Relaxed structures from a DFT study of a vacancy of O at the 180° domain wall on (010) in polar orthorhombic (Pca21) Hf0.5Zr0.5O2

They can include metastable forms and reference structures, such as a clean host or a free molecule. Learned potentials proposed many of the starting structures, and made any amorphous part.

The defect with the wall at one place (Hf28O111Zr28, charge +1, net moment 1 μB), relaxed in r2SCAN+rVV10:
167
Lattice="5.0629 5.2509 0 -5.0629 5.2509 0 0.001 0.0001 35.2089" pbc="T T T"
O -1.263 1.375 0.225
O -3.81 6.51 0.227
O 1.253 6.509 0.227
O -1.263 6.626 0.225
Hf 0.03 2.806 1.161
Zr -2.503 5.075 1.165
Zr 2.56 5.075 1.165
Hf 0.03 8.057 1.161
O -3.152 3.269 2.107
O 1.91 3.269 2.107
O -0.613 4.559 2.136
O -0.613 9.81 2.136
O -0.599 1.931 2.886
O -3.145 5.897 2.91
O 1.918 5.897 2.91
O -0.6 7.182 2.886
Hf 0.052 0.17 3.86
Hf 0.053 5.421 3.86
Zr -2.479 7.701 3.851
Zr 2.584 7.701 3.851
O -1.207 3.86 4.817
O -3.754 4.003 4.814
O 1.309 4.003 4.814
O -1.207 9.111 4.816
O 1.313 1.378 5.24
O -1.203 6.485 5.237
O 3.859 6.485 5.237
O 1.313 6.629 5.239
Hf 0.055 2.792 6.181
Zr -2.477 5.072 6.187
Zr 2.586 5.072 6.186
Hf 0.055 8.043 6.181
O -3.139 3.266 7.143
O 1.924 3.266 7.143
O -0.596 4.548 7.169
O -0.595 9.8 7.168
O -0.597 1.927 7.918
O -3.138 5.884 7.946
O 1.925 5.884 7.946
O -0.596 7.178 7.918
Hf 0.047 0.169 8.88
Hf 0.047 5.42 8.88
Zr -2.485 7.689 8.872
Zr 2.577 7.688 8.872
O 1.274 3.872 9.827
O -1.24 3.982 9.832
O 3.822 3.983 9.829
O 1.274 9.122 9.826
O 1.303 1.363 10.275
O -1.214 6.49 10.277
O 3.85 6.492 10.278
O 1.303 6.613 10.275
Hf 0.009 2.789 11.186
Zr -2.525 5.063 11.189
Zr 2.542 5.061 11.191
Hf 0.007 8.04 11.188
O -1.861 3.263 12.165
O 0.663 4.532 12.196
O -1.868 8.507 12.159
O 0.653 9.79 12.188
O 0.63 1.92 12.938
O 0.635 7.165 12.932
O -1.893 5.875 12.962
O 3.179 5.878 12.96
Hf -0.019 0.155 13.887
Hf -0.03 5.404 13.882
Zr -2.561 7.693 13.877
Zr 2.514 7.684 13.871
O 1.237 3.837 14.901
O -1.262 3.988 14.894
O 3.791 3.996 14.863
O 1.253 9.089 14.858
O -1.29 1.379 15.292
O -3.839 6.467 15.299
O 1.223 6.452 15.28
O -1.292 6.63 15.272
Hf -0.023 2.766 16.244
Zr -2.548 5.067 16.215
Zr 2.513 5.072 16.209
Hf -0.007 8.014 16.2
O -1.824 8.548 17.209
O 0.661 9.764 17.207
O -1.845 3.289 17.253
O 0.702 4.473 17.311
O -1.855 5.926 17.937
O 0.638 7.154 17.943
O 0.642 1.862 18.01
O 3.161 5.906 17.963
Hf 4.975 5.337 18.869
Hf -0.076 5.405 18.915
Zr -2.588 7.74 18.86
Zr 2.489 7.702 18.936
O 3.711 4.024 19.907
O -1.351 4.068 19.937
O 1.177 9.11 19.903
O 1.18 3.716 19.997
O -1.197 1.397 20.299
O 1.182 6.442 20.302
O -1.459 6.68 20.33
Zr -2.627 5.105 21.328
Zr 2.473 5.071 21.308
Hf -0.091 8.04 21.284
Hf -0.154 2.878 21.362
O 0.594 9.815 22.236
O -1.942 3.346 22.274
O 3.199 3.335 22.292
O 0.633 4.565 22.322
O 0.728 1.854 22.846
O -1.865 5.939 23.003
O 3.19 5.979 22.972
O 0.627 7.185 22.974
Hf -0.07 0.172 23.983
Hf -0.063 5.443 24.019
Zr -2.578 7.724 23.995
Zr 2.446 7.721 24.023
O 1.18 3.849 24.944
O -1.338 4.043 24.947
O 3.729 4.049 24.95
O 1.172 9.12 24.94
O 1.19 1.239 25.306
O -1.314 1.41 25.332
O 1.202 6.497 25.354
O -1.319 6.669 25.359
Hf -0.066 2.807 26.338
Zr -2.602 5.105 26.346
Zr 2.469 5.092 26.353
Hf -0.066 8.067 26.35
O -1.907 3.303 27.282
O 3.165 3.305 27.294
O 0.621 4.554 27.312
O 0.621 9.81 27.314
O 0.646 1.917 28.005
O -1.882 5.932 28.041
O 3.186 5.938 28.037
O 0.636 7.173 28.018
Hf -0.044 0.182 29.041
Hf -0.044 5.43 29.038
Zr -2.575 7.718 29.036
Zr 2.486 7.723 29.032
O 1.206 3.865 29.978
O -1.31 4.028 29.976
O 3.754 4.029 29.977
O 1.206 9.118 29.979
O -1.299 1.398 30.388
O -3.846 6.496 30.387
O 1.218 6.495 30.387
O -1.299 6.647 30.391
Hf -0.045 2.807 31.367
Zr -2.577 5.087 31.374
Zr 2.486 5.088 31.373
Hf -0.045 8.057 31.367
O -1.908 3.28 32.303
O 3.155 3.28 32.303
O 0.612 4.566 32.328
O 0.612 9.817 32.328
O 0.632 1.936 33.073
O -1.89 5.904 33.102
O 3.174 5.904 33.101
O 0.632 7.187 33.073
Hf -0.013 0.184 34.065
Hf -0.013 5.435 34.065
Zr -2.543 7.705 34.058
Zr 2.52 7.705 34.059
O -1.234 3.883 34.984
O -3.782 4.002 34.988
O 1.281 4.002 34.988
O -1.234 9.134 34.984

The defect with the wall at one place (Hf28O111Zr28, charge +1, net moment 1 μB), relaxed in r2SCAN+rVV10:
167
Lattice="5.0629 5.2509 0 -5.0629 5.2509 0 0.001 0.0001 35.2089" pbc="T T T"
O -1.242 1.386 0.224
O -3.79 6.514 0.226
O 1.273 6.515 0.227
O -1.243 6.636 0.223
Hf 0.054 2.813 1.133
Zr -2.482 5.087 1.138
Zr 2.583 5.087 1.14
Hf 0.05 8.066 1.134
O -3.143 3.291 2.114
O 1.928 3.286 2.108
O -0.602 4.56 2.142
O -0.594 9.82 2.136
O -0.565 1.951 2.886
O -3.113 5.907 2.911
O 1.945 5.914 2.905
O -0.575 7.2 2.882
Hf 0.089 0.18 3.835
Hf 0.079 5.439 3.826
Zr -2.452 7.716 3.825
Zr 2.623 7.722 3.821
O -1.193 3.88 4.844
O -3.722 4.032 4.846
O 1.323 4.028 4.804
O -1.183 9.121 4.815
O -1.164 1.236 5.22
O -1.165 6.488 5.234
O -3.709 6.652 5.249
O 1.355 6.667 5.23
Hf 0.077 2.806 6.159
Zr -2.446 5.107 6.198
Zr 2.597 5.105 6.152
Hf 0.08 8.047 6.15
O 1.91 3.314 7.136
O -3.184 3.349 7.23
O -0.617 4.53 7.227
O -0.643 9.768 7.189
O -0.602 1.897 7.863
O 1.951 5.923 7.917
O -0.558 7.161 7.878
O -3.129 5.967 7.986
Hf 0.109 0.127 8.81
Zr -2.377 7.786 8.813
Zr -2.385 2.475 8.855
Hf 0.115 5.425 8.887
O -1.107 3.812 9.885
O 1.399 4.01 9.857
O -3.666 4.152 9.938
O -1.1 9.094 9.861
O -1.213 6.472 10.245
O 1.411 6.682 10.248
O -0.965 1.196 10.279
Zr 2.695 5.085 11.245
Hf 0.144 2.796 11.274
Zr -2.328 5.024 11.304
Hf 0.131 8.05 11.251
O -3.104 3.268 12.236
O 1.986 3.254 12.156
O -0.53 4.487 12.249
O -0.595 9.742 12.269
O -0.59 1.889 12.927
O 1.954 5.893 12.942
O -3.193 5.96 12.853
O -0.581 7.103 12.898
Zr -2.397 7.706 13.933
Hf 0.111 0.155 13.953
Hf 0.142 5.408 13.977
Zr 2.657 7.689 13.96
O -1.116 3.834 14.896
O -3.664 4.024 14.891
O 1.406 4.006 14.888
O -1.12 9.077 14.906
O -1.136 1.207 15.305
O -1.141 6.465 15.283
O -3.675 6.638 15.268
O 1.375 6.629 15.3
Hf 0.129 2.776 16.288
Zr -2.405 5.073 16.298
Zr 2.659 5.064 16.308
Hf 0.125 8.036 16.296
O -3.1 3.276 17.235
O 1.961 3.273 17.238
O -0.554 4.529 17.259
O -0.561 9.778 17.271
O -0.577 1.898 17.965
O -3.125 5.912 17.986
O 1.944 5.909 17.993
O -0.581 7.144 17.961
Hf 0.105 0.161 18.991
Hf 0.105 5.408 18.987
Zr -2.426 7.698 18.986
Zr 2.638 7.7 18.983
O -1.145 3.848 19.928
O -3.691 4.01 19.926
O 1.371 4.008 19.927
O -1.146 9.098 19.93
O -1.156 1.228 20.339
O -1.156 6.477 20.336
O -3.702 6.63 20.341
O 1.36 6.63 20.339
Hf 0.107 2.792 21.316
Zr -2.424 5.072 21.325
Zr 2.638 5.073 21.325
Hf 0.107 8.042 21.315
O -3.093 3.266 22.253
O 1.969 3.267 22.253
O -0.549 4.553 22.277
O -0.549 9.805 22.277
O -0.57 1.926 23.024
O -0.571 7.177 23.022
O -3.11 5.893 23.052
O 1.952 5.894 23.052
Hf 0.075 0.176 24.013
Hf 0.075 5.427 24.014
Zr -2.458 7.697 24.009
Zr 2.605 7.697 24.009
O 1.297 3.878 24.935
O -1.22 3.997 24.936
O 3.843 3.997 24.936
O 1.297 9.129 24.935
O -1.192 1.254 25.386
O 1.323 1.371 25.383
O -1.192 6.505 25.386
O 1.323 6.622 25.383
Hf 0.031 2.805 26.318
Zr -2.499 5.073 26.325
Zr 2.564 5.073 26.325
Hf 0.031 8.056 26.318
O -1.849 3.27 27.265
O -4.391 4.561 27.294
O 0.672 4.561 27.294
O -1.849 8.521 27.265
O 0.661 1.935 28.044
O 0.661 7.186 28.044
O -1.859 5.9 28.069
O 3.204 5.9 28.069
Hf 0.009 0.176 29.016
Hf 0.009 5.427 29.016
Zr -2.523 7.707 29.011
Zr 2.54 7.707 29.01
O 1.268 3.869 29.975
O -1.249 4.012 29.972
O 3.814 4.012 29.971
O 1.268 9.12 29.974
O -1.252 1.387 30.397
O -3.799 6.494 30.395
O 1.264 6.494 30.395
O -1.252 6.638 30.397
Hf 0.006 2.804 31.338
Zr -2.525 5.084 31.345
Zr 2.538 5.084 31.345
Hf 0.006 8.055 31.337
O -1.862 3.281 32.301
O 0.655 4.564 32.325
O -1.863 8.532 32.3
O 0.655 9.814 32.325
O 0.658 1.944 33.076
O -1.865 5.901 33.104
O 3.198 5.901 33.104
O 0.658 7.195 33.075
Hf 0.013 0.188 34.036
Hf 0.014 5.44 34.036
Zr -2.516 7.708 34.03
Zr 2.546 7.708 34.031
O -1.214 3.894 34.986
O -3.761 4.005 34.987
O 1.302 4.006 34.987
O -1.214 9.145 34.983

The defect with the wall at one place (Hf28O111Zr28, charge +1, net moment 1 μB), relaxed in r2SCAN+rVV10:
167
Lattice="5.0629 5.2509 0 -5.0629 5.2509 0 0.001 0.0001 35.2089" pbc="T T T"
O -1.265 1.368 0.227
O -3.812 6.499 0.228
O 1.251 6.499 0.228
O -1.265 6.619 0.227
Hf 0.029 2.797 1.151
Zr -2.504 5.067 1.155
Zr 2.559 5.067 1.155
Hf 0.029 8.048 1.151
O 1.907 3.263 2.111
O -0.616 4.549 2.139
O 1.908 8.513 2.11
O -0.616 9.799 2.139
O -0.596 1.925 2.889
O -3.142 5.886 2.913
O 1.922 5.886 2.913
O -0.596 7.175 2.888
Hf 0.055 0.162 3.849
Hf 0.056 5.413 3.849
Zr -2.476 7.691 3.84
Zr 2.586 7.692 3.841
O -1.209 3.853 4.82
O -3.756 3.995 4.815
O 1.308 3.994 4.819
O -1.209 9.102 4.82
O 1.319 1.371 5.243
O -1.198 6.473 5.239
O 3.865 6.476 5.239
O 1.319 6.62 5.242
Hf 0.055 2.782 6.17
Zr -2.478 5.065 6.177
Zr 2.59 5.065 6.177
Hf 0.056 8.033 6.173
O -3.135 3.257 7.14
O 1.919 3.264 7.152
O -0.604 4.532 7.176
O -0.591 9.791 7.169
O -0.59 1.918 7.92
O -0.593 7.169 7.917
O -3.132 5.875 7.954
O 1.93 5.872 7.95
Hf 0.054 0.161 8.872
Hf 0.049 5.407 8.868
Zr -2.485 7.683 8.867
Zr 2.587 7.68 8.857
O 3.825 3.975 9.821
O 1.285 9.109 9.812
O 1.271 3.866 9.851
O -1.227 3.963 9.853
O 1.307 1.362 10.292
O -1.209 6.478 10.266
O 3.857 6.485 10.284
O 1.308 6.602 10.275
Hf 0.006 2.776 11.209
Zr -2.519 5.054 11.18
Zr 2.541 5.065 11.171
Hf 0.017 8.024 11.165
O -1.845 8.522 12.147
O 0.646 9.785 12.148
O -1.862 3.264 12.193
O 0.683 4.496 12.251
O -1.877 5.905 12.926
O 0.614 7.173 12.933
O 0.626 1.879 12.996
O 3.141 5.887 12.951
Hf -0.08 0.091 13.834
Zr -2.578 7.732 13.828
Hf -0.07 5.41 13.884
Zr 2.496 7.696 13.901
O 3.723 4.013 14.861
O -1.34 4.056 14.892
O 1.189 9.121 14.859
O 1.191 3.728 14.951
O -1.188 1.388 15.268
O 1.194 6.448 15.272
O -1.443 6.671 15.299
Hf -0.077 8.042 16.245
Hf -0.14 2.879 16.32
Zr -2.615 5.1 16.287
Zr 2.487 5.069 16.267
O -1.932 3.343 17.232
O 3.206 3.332 17.249
O 0.601 9.816 17.195
O 0.639 4.566 17.279
O 0.729 1.856 17.811
O 3.193 5.975 17.936
O 0.63 7.186 17.938
O -1.864 5.938 17.968
Hf -0.065 0.172 18.945
Hf -0.058 5.442 18.98
Zr -2.573 7.724 18.956
Zr 2.452 7.72 18.984
O 1.184 3.849 19.904
O -1.334 4.042 19.907
O 3.733 4.048 19.91
O 1.176 9.119 19.9
O 1.194 1.239 20.267
O -1.308 1.409 20.293
O 1.208 6.496 20.314
O -1.315 6.668 20.32
Hf -0.061 2.806 21.299
Zr -2.597 5.105 21.308
Zr 2.474 5.092 21.314
Hf -0.061 8.065 21.311
O -1.9 3.304 22.245
O 3.171 3.305 22.257
O 0.627 4.552 22.275
O 0.627 9.808 22.276
O 0.649 1.914 22.964
O -1.878 5.932 23
O 3.189 5.938 22.995
O 0.64 7.171 22.976
Hf -0.045 0.179 24.001
Hf -0.045 5.428 23.998
Zr -2.576 7.719 23.996
Zr 2.485 7.723 23.992
O 1.203 3.859 24.945
O -1.312 4.032 24.944
O 3.751 4.034 24.945
O 1.204 9.112 24.946
O -1.3 1.405 25.345
O -3.847 6.488 25.344
O 1.217 6.488 25.344
O -1.3 6.654 25.348
Hf -0.044 2.802 26.332
Zr -2.576 5.091 26.339
Zr 2.486 5.091 26.338
Hf -0.044 8.053 26.332
O -1.883 3.295 27.288
O 0.639 4.547 27.314
O -1.883 8.545 27.288
O 0.639 9.798 27.315
O 0.649 1.915 28.016
O -1.87 5.923 28.043
O 3.193 5.923 28.042
O 0.649 7.166 28.017
Hf -0.033 0.172 29.029
Hf -0.033 5.423 29.029
Zr -2.564 7.712 29.021
Zr 2.498 7.712 29.021
O 1.221 3.859 29.98
O -1.295 4.018 29.979
O 3.768 4.019 29.978
O 1.221 9.11 29.98
O -1.292 1.389 30.391
O -3.838 6.487 30.389
O 1.225 6.487 30.39
O -1.292 6.64 30.392
Hf -0.035 2.798 31.355
Zr -2.567 5.08 31.362
Zr 2.496 5.08 31.362
Hf -0.035 8.049 31.356
O -1.899 3.273 32.305
O 0.621 4.556 32.33
O -1.899 8.524 32.305
O 0.621 9.807 32.33
O 0.633 1.93 33.075
O -1.888 5.894 33.104
O 3.174 5.894 33.104
O 0.633 7.181 33.075
Zr -2.543 7.696 34.047
Zr 2.52 7.696 34.047
Hf -0.013 0.175 34.054
Hf -0.013 5.426 34.054
O -1.236 3.877 34.986
O -3.784 3.991 34.99
O 1.279 3.991 34.991
O -1.236 9.128 34.986

The defect with the wall at one place (Hf28O111Zr28, charge +1, net moment 1 μB), relaxed in r2SCAN+rVV10:
167
Lattice="5.0629 5.2509 0 -5.0629 5.2509 0 0.001 0.0001 35.2089" pbc="T T T"
O -1.279 1.373 0.227
O -3.826 6.506 0.23
O 1.237 6.506 0.23
O -1.279 6.624 0.227
Hf 0.012 2.804 1.152
Zr -2.521 5.075 1.158
Zr 2.542 5.076 1.157
Hf 0.012 8.055 1.152
O 1.885 3.273 2.114
O -0.637 4.556 2.143
O 1.885 8.524 2.114
O -0.637 9.807 2.142
O -0.622 1.935 2.889
O -3.165 5.896 2.913
O 1.898 5.897 2.913
O -0.622 7.185 2.888
Zr -2.501 7.704 3.842
Zr 2.562 7.704 3.843
Hf 0.03 0.173 3.85
Hf 0.031 5.425 3.85
O -1.237 3.862 4.829
O -3.783 4.011 4.826
O 1.279 4.012 4.826
O -1.236 9.112 4.826
O 1.291 1.391 5.24
O -1.226 6.481 5.239
O 3.837 6.482 5.239
O 1.29 6.644 5.24
Hf 0.023 2.793 6.176
Zr -2.511 5.084 6.181
Zr 2.554 5.083 6.184
Hf 0.02 8.045 6.178
O 1.863 3.291 7.17
O -0.665 4.531 7.2
O 1.856 8.546 7.174
O -0.658 9.789 7.196
O -0.643 1.922 7.908
O -3.19 5.909 7.935
O 1.868 5.913 7.927
O -0.652 7.171 7.907
Hf 0.029 0.165 8.878
Hf 0.02 5.421 8.871
Zr -2.511 7.704 8.869
Zr 2.564 7.708 8.862
O 1.269 4.012 9.845
O -1.25 3.866 9.878
O -3.783 4.013 9.876
O -1.24 9.107 9.86
O 1.295 1.378 10.293
O -1.222 6.479 10.281
O 3.84 6.478 10.265
O 1.297 6.64 10.272
Hf 0.021 2.793 11.202
Zr -2.501 5.081 11.234
Zr 2.545 5.086 11.196
Hf 0.032 8.035 11.189
O 1.895 3.273 12.149
O -0.624 4.547 12.226
O 1.889 8.536 12.208
O -0.644 9.782 12.203
O -0.637 1.915 12.933
O 1.909 5.866 12.998
O -0.591 7.173 12.953
O -3.171 5.907 13.061
Hf 0.008 0.138 13.865
Hf 0.013 5.423 13.929
Zr -2.466 7.745 13.854
Zr 2.563 7.696 13.909
O 1.245 3.765 14.891
O -1.267 4 14.875
O 3.793 4 14.863
O 1.248 9.149 14.874
O -1.116 1.247 15.321
O -1.341 6.519 15.31
O 1.281 6.607 15.309
Hf -0.041 2.836 16.285
Zr -2.523 5.029 16.301
Zr 2.539 5.069 16.268
Hf -0.02 8.049 16.254
O -1.863 3.279 17.214
O 0.647 4.571 17.227
O -1.86 8.543 17.212
O 0.657 9.797 17.216
O 0.725 1.865 17.858
O -1.854 5.903 17.991
O 3.2 5.924 17.968
O 0.642 7.181 17.963
Hf -0.021 0.159 18.959
Hf -0.017 5.422 18.973
Zr -2.536 7.701 18.96
Zr 2.494 7.699 18.986
O 1.224 3.841 19.892
O -1.293 4.017 19.902
O 3.775 4.02 19.903
O 1.221 9.105 19.908
O -1.27 1.389 20.302
O -3.826 6.48 20.282
O 1.247 6.48 20.317
O -1.272 6.641 20.322
Hf -0.023 2.794 21.298
Zr -2.556 5.084 21.308
Zr 2.511 5.075 21.312
Hf -0.025 8.047 21.308
O -1.865 3.287 22.246
O 0.658 4.54 22.271
O -1.863 8.537 22.252
O 0.656 9.795 22.276
O 0.672 1.904 22.969
O -1.853 5.918 23.003
O 3.211 5.922 22.998
O 0.666 7.158 22.978
Hf -0.02 0.167 23.999
Hf -0.02 5.415 23.998
Zr -2.553 7.708 23.995
Zr 2.51 7.711 23.993
O 1.225 3.849 24.944
O -1.291 4.022 24.944
O 3.772 4.022 24.943
O 1.226 9.101 24.946
O -1.279 1.394 25.345
O -3.825 6.479 25.345
O 1.238 6.478 25.345
O -1.278 6.643 25.348
Hf -0.027 2.795 26.331
Zr -2.558 5.081 26.339
Zr 2.505 5.082 26.338
Hf -0.026 8.045 26.33
O -1.868 3.287 27.288
O 0.653 4.541 27.314
O -1.868 8.537 27.287
O 0.653 9.792 27.314
O 0.659 1.909 28.017
O -1.862 5.918 28.044
O 3.202 5.918 28.043
O 0.659 7.16 28.017
Hf -0.026 0.168 29.028
Hf -0.026 5.419 29.028
Zr -2.558 7.709 29.021
Zr 2.504 7.708 29.021
O 1.224 3.856 29.98
O -1.292 4.016 29.978
O 3.771 4.016 29.978
O 1.224 9.107 29.98
O -1.289 1.387 30.392
O -3.836 6.486 30.39
O 1.227 6.486 30.39
O -1.289 6.638 30.392
Hf -0.036 2.799 31.355
Zr -2.567 5.079 31.362
Zr 2.496 5.079 31.362
Hf -0.036 8.049 31.355
O -1.902 3.273 32.305
O 0.617 4.558 32.33
O -1.902 8.524 32.305
O 0.617 9.809 32.33
O 0.626 1.932 33.076
O -1.897 5.897 33.104
O 3.166 5.897 33.104
O 0.626 7.183 33.076
Zr -2.554 7.701 34.047
Zr 2.509 7.701 34.047
Hf -0.023 0.179 34.053
Hf -0.023 5.43 34.053
O -1.25 3.883 34.989
O -3.798 3.997 34.991
O 1.265 3.997 34.992
O -1.25 9.134 34.988

The defect with the wall at one place (Hf28O111Zr28, charge +1, net moment 1 μB), relaxed in r2SCAN+rVV10:
167
Lattice="5.0629 5.2509 0 -5.0629 5.2509 0 0.001 0.0001 35.2089" pbc="T T T"
O -1.226 1.376 0.221
O -3.773 6.509 0.225
O 1.29 6.509 0.225
O -1.225 6.627 0.221
Hf 0.065 2.808 1.145
Hf 0.065 8.059 1.145
Zr -2.467 5.079 1.152
Zr 2.596 5.08 1.151
O -3.125 3.279 2.108
O 1.938 3.279 2.108
O -0.583 4.561 2.136
O -0.583 9.812 2.135
O -0.567 1.941 2.882
O -3.11 5.903 2.907
O 1.953 5.903 2.907
O -0.568 7.192 2.881
Hf 0.085 0.18 3.842
Hf 0.086 5.432 3.843
Zr -2.446 7.711 3.836
Zr 2.617 7.711 3.836
O -1.182 3.869 4.823
O -3.728 4.02 4.819
O 1.335 4.021 4.82
O -1.182 9.12 4.82
O -1.17 1.239 5.231
O 1.346 1.4 5.233
O -1.171 6.488 5.231
O 1.345 6.653 5.233
Hf 0.078 2.801 6.168
Zr -2.456 5.094 6.175
Zr 2.609 5.094 6.177
Hf 0.075 8.054 6.17
O -3.158 3.309 7.173
O 1.914 3.304 7.165
O -0.615 4.538 7.199
O -0.606 9.797 7.192
O -0.588 1.93 7.899
O -3.134 5.921 7.926
O 1.923 5.927 7.919
O -0.598 7.18 7.894
Hf 0.091 0.174 8.87
Hf 0.08 5.433 8.861
Zr -2.45 7.718 8.86
Zr 2.626 7.724 8.855
O 1.327 4.033 9.846
O -1.191 3.872 9.884
O -3.719 4.037 9.888
O -1.18 9.113 9.856
O -1.159 1.231 10.252
O -1.16 6.483 10.267
O -3.705 6.655 10.28
O 1.36 6.67 10.261
Hf 0.08 2.803 11.198
Zr -2.442 5.107 11.236
Zr 2.601 5.106 11.191
Hf 0.084 8.045 11.189
O 1.913 3.311 12.172
O -0.64 9.769 12.226
O -3.181 3.346 12.266
O -0.614 4.532 12.262
O -0.606 1.898 12.901
O -0.562 7.162 12.917
O 1.948 5.921 12.955
O -3.134 5.963 13.025
Hf 0.101 0.13 13.85
Hf 0.107 5.424 13.926
Zr 2.669 7.723 13.896
Zr -2.383 7.783 13.85
O -1.117 3.82 14.913
O 1.389 4.003 14.887
O -1.109 9.099 14.892
O -3.675 4.144 14.969
O -0.979 1.204 15.32
O -1.223 6.478 15.288
O 1.401 6.67 15.29
Hf 0.134 2.805 16.307
Zr -2.337 5.019 16.338
Zr 2.688 5.077 16.279
Hf 0.123 8.051 16.285
O -3.08 3.243 17.242
O 2.003 3.226 17.164
O -0.51 4.512 17.257
O -0.573 9.761 17.278
O -3.172 5.928 17.928
O -0.576 1.911 17.987
O 1.966 5.864 18.003
O -0.571 7.126 17.959
Hf 0.075 0.163 18.992
Hf 0.106 5.42 19.015
Zr -2.438 7.69 18.971
Zr 2.62 7.676 18.996
O 1.311 3.855 19.885
O -1.208 3.992 19.894
O 1.306 9.116 19.892
O -1.213 9.231 19.905
O -1.183 6.5 20.336
O -3.719 6.601 20.319
O 1.334 6.601 20.345
O -1.178 1.238 20.356
Hf 0.048 2.785 21.295
Zr -2.485 5.059 21.308
Zr 2.582 5.051 21.318
Hf 0.045 8.046 21.302
O -1.831 3.252 22.224
O 0.688 4.545 22.25
O -1.83 8.505 22.234
O -4.373 4.549 22.256
O 0.692 1.91 22.993
O -1.829 5.891 23.023
O 3.23 5.89 23.029
O 0.689 7.164 22.999
Hf 0.029 0.159 24.002
Hf 0.03 5.41 23.998
Zr -2.502 7.693 23.999
Zr 2.56 7.697 23.994
O 1.279 3.848 24.938
O -1.237 4.005 24.937
O 3.827 4.004 24.939
O 1.28 9.099 24.94
O -3.772 6.475 25.349
O 1.292 6.475 25.349
O -1.224 1.38 25.352
O -1.224 6.628 25.352
Hf 0.027 2.788 26.326
Zr -2.503 5.072 26.336
Zr 2.559 5.073 26.335
Hf 0.028 8.038 26.326
O -1.818 3.279 27.283
O -4.361 4.536 27.309
O 0.702 4.536 27.309
O -1.818 8.529 27.282
O 0.707 1.906 28.016
O -1.814 5.91 28.043
O 3.249 5.911 28.043
O 0.707 7.157 28.017
Hf 0.026 0.164 29.024
Hf 0.026 5.415 29.024
Zr -2.507 7.703 29.018
Zr 2.556 7.703 29.019
O 1.277 3.854 29.976
O -1.24 4.012 29.974
O 3.823 4.012 29.973
O 1.277 9.105 29.976
O -1.236 1.383 30.389
O -3.783 6.483 30.387
O 1.28 6.483 30.387
O -1.236 6.634 30.389
Hf 0.017 2.797 31.349
Hf 0.017 8.048 31.349
Zr -2.514 5.077 31.358
Zr 2.549 5.077 31.358
O -1.85 3.272 32.3
O 0.668 4.557 32.325
O -1.85 8.523 32.3
O 0.668 9.809 32.325
O 0.678 1.933 33.072
O -1.845 5.897 33.1
O 3.217 5.897 33.1
O 0.678 7.184 33.072
Hf 0.03 0.18 34.047
Hf 0.03 5.431 34.047
Zr -2.501 7.702 34.042
Zr 2.562 7.702 34.042
O -1.198 3.885 34.983
O -3.744 3.999 34.985
O 1.319 3.999 34.985
O -1.198 9.136 34.983
